Relaxed structures from a DFT study of a vacancy of In in InGaZnO4 (P2/m)

They can include metastable forms and reference structures, such as a clean host or a free molecule. Learned potentials proposed many of the starting structures, and made any amorphous part.

A periodic cell (Ga24In23O96Zn24, charge -3), relaxed in HSEsol:
167
Lattice="-9.4319 3.2695 -8.5301 -1.9852 -9.8084 8.5301 -7.6937 6.5389 8.5301" pbc="T T T"
O -11.36 4.897 -5.382
O -8.545 3.268 -5.259
In -7.571 1.635 -4.265
In -10.419 0 -4.247
In -10.427 3.297 -4.246
O -6.597 0.002 -3.27
O -12.319 3.281 -3.26
O -9.479 1.639 -3.152
O -9.476 -1.634 -3.142
Zn -12.357 -0.001 -1.28
Zn -6.637 0 -1.303
Zn -12.355 3.281 -1.282
Zn -6.648 3.279 -1.312
Zn -12.352 6.545 -1.298
Ga -9.48 -1.635 -1.209
Ga -9.48 1.64 -1.214
Ga -3.78 1.629 -1.243
Ga -9.492 4.92 -1.245
Ga -15.188 8.168 -1.238
O -10.38 -3.281 -1.05
O -10.39 0.003 -1.052
O -10.384 3.281 -1.063
O -4.678 -0.004 -1.015
O -13.366 1.64 -0.954
O -7.639 -1.626 -0.917
O -7.638 1.637 -0.944
O -13.372 4.922 -0.912
O -9.488 -4.913 0.918
O -12.434 -3.289 0.929
O -9.476 -1.643 0.864
O -9.467 1.648 0.857
O -3.763 1.655 0.908
O -12.426 3.275 0.947
O -15.179 4.891 0.939
O -9.464 4.886 0.913
O -15.198 8.171 0.945
O -3.755 -1.606 0.951
O -12.469 -0.006 0.974
O -6.738 0.011 1.02
O -1.032 0.003 1.016
O -6.732 3.272 1.002
O -6.747 -3.258 1.051
O -12.452 6.527 1.064
Ga -7.648 -4.904 1.21
Ga -13.371 -1.648 1.221
Ga -7.653 -1.624 1.239
Ga -1.93 -1.629 1.244
Ga -13.364 1.637 1.238
Ga -7.648 1.64 1.239
Ga -13.344 4.888 1.245
Zn -10.49 -6.54 1.304
Zn -10.488 -3.268 1.285
Zn -4.775 -3.254 1.293
Zn -10.512 0.003 1.327
Zn -4.776 0.019 1.307
Zn -10.484 3.263 1.299
Zn -16.187 6.529 1.313
O -13.506 -1.858 3.035
O -7.651 -4.905 3.142
O -7.622 -1.629 3.149
O -7.62 1.655 3.146
O -13.496 1.845 3.054
O -7.651 4.9 3.148
O -10.528 -3.276 3.229
O -1.928 -1.623 3.173
O -10.275 0.01 3.183
O -10.524 3.28 3.244
O -13.342 4.893 3.162
O -13.357 8.169 3.153
O -4.811 -3.261 3.271
O -4.815 0.018 3.273
O -16.235 3.257 3.295
O -4.828 3.278 3.272
O -16.225 6.525 3.285
O -10.517 6.527 3.261
In -6.708 -6.539 4.248
In -15.204 -1.598 4.245
In -12.408 6.512 4.247
In -9.577 -4.877 4.255
In -3.848 -4.904 4.265
In -6.713 -3.256 4.251
In -12.412 -3.153 4.259
In -9.622 -1.587 4.276
In -3.851 -1.622 4.277
In -6.719 0.012 4.262
In -15.199 1.587 4.255
In -9.617 1.598 4.286
In -3.835 1.661 4.264
In -12.409 3.152 4.272
In -6.702 3.269 4.266
In -15.244 4.876 4.276
In -9.568 4.877 4.267
O -8.596 -6.525 5.246
O -8.586 -3.258 5.236
O -2.884 -6.548 5.26
O -14.297 -3.281 5.287
O -2.881 -3.267 5.264
O -14.546 -0.01 5.348
O -8.553 0.005 5.311
O -14.293 3.275 5.302
O -8.576 3.261 5.259
O -5.767 -8.186 5.358
O -11.479 -4.893 5.369
O -5.769 -4.906 5.356
O -5.76 -1.625 5.37
O -17.199 1.628 5.382
O -5.753 1.639 5.383
O -11.476 4.911 5.383
O -11.325 -1.845 5.477
O -11.314 1.858 5.496
Zn -2.92 -6.555 7.238
Zn -8.65 -3.246 7.195
Zn -14.309 -0.003 7.204
Zn -14.333 3.267 7.246
Zn -8.633 3.252 7.211
Zn -8.628 6.519 7.224
Ga -5.777 -4.905 7.292
Ga -11.457 -1.637 7.293
Ga -5.769 -1.634 7.304
Zn -8.614 0.006 7.252
Ga -17.167 1.623 7.292
Ga -11.45 1.648 7.31
Ga -5.762 1.638 7.305
Ga -11.473 4.895 7.292
O -6.69 -3.268 7.446
O -6.675 -6.555 7.456
O -18.082 -0.011 7.511
O -6.657 0.013 7.507
O -6.672 3.267 7.529
O -3.94 -8.202 7.58
O -9.641 -4.891 7.592
O -3.939 -4.914 7.565
O -12.395 -3.276 7.584
O -12.352 0.006 7.557
O -12.387 3.288 7.602
O -9.641 4.884 7.623
O -15.354 -1.648 7.674
O -9.615 -1.616 7.688
O -15.344 1.642 7.667
O -9.606 1.632 7.708
O -5.783 -4.902 9.353
O -5.774 -1.654 9.373
O -11.455 -1.64 9.485
O -11.45 1.644 9.496
O -8.732 -3.283 9.554
O -14.431 -0.004 9.583
O -8.699 -0.002 9.615
O -8.714 3.285 9.605
Ga -15.341 -1.64 9.745
Ga -3.916 -8.165 9.769
Ga -9.627 -4.907 9.756
Zn -12.466 -3.282 9.813
Zn -6.775 -3.276 9.809
Ga -9.62 -1.636 9.757
Zn -12.464 0.001 9.811
Ga -9.612 1.635 9.769
Zn -6.756 -6.522 9.85
Zn -6.739 -0.023 9.867
O -6.836 -3.275 11.75
O -9.629 -1.645 11.691
O -9.62 1.636 11.705
O -12.508 -0.003 11.797
In -8.67 -3.282 12.799
In -11.538 -1.647 12.784
In -8.676 -0.013 12.81
O -10.574 -3.288 13.788
O -7.769 -4.924 13.915
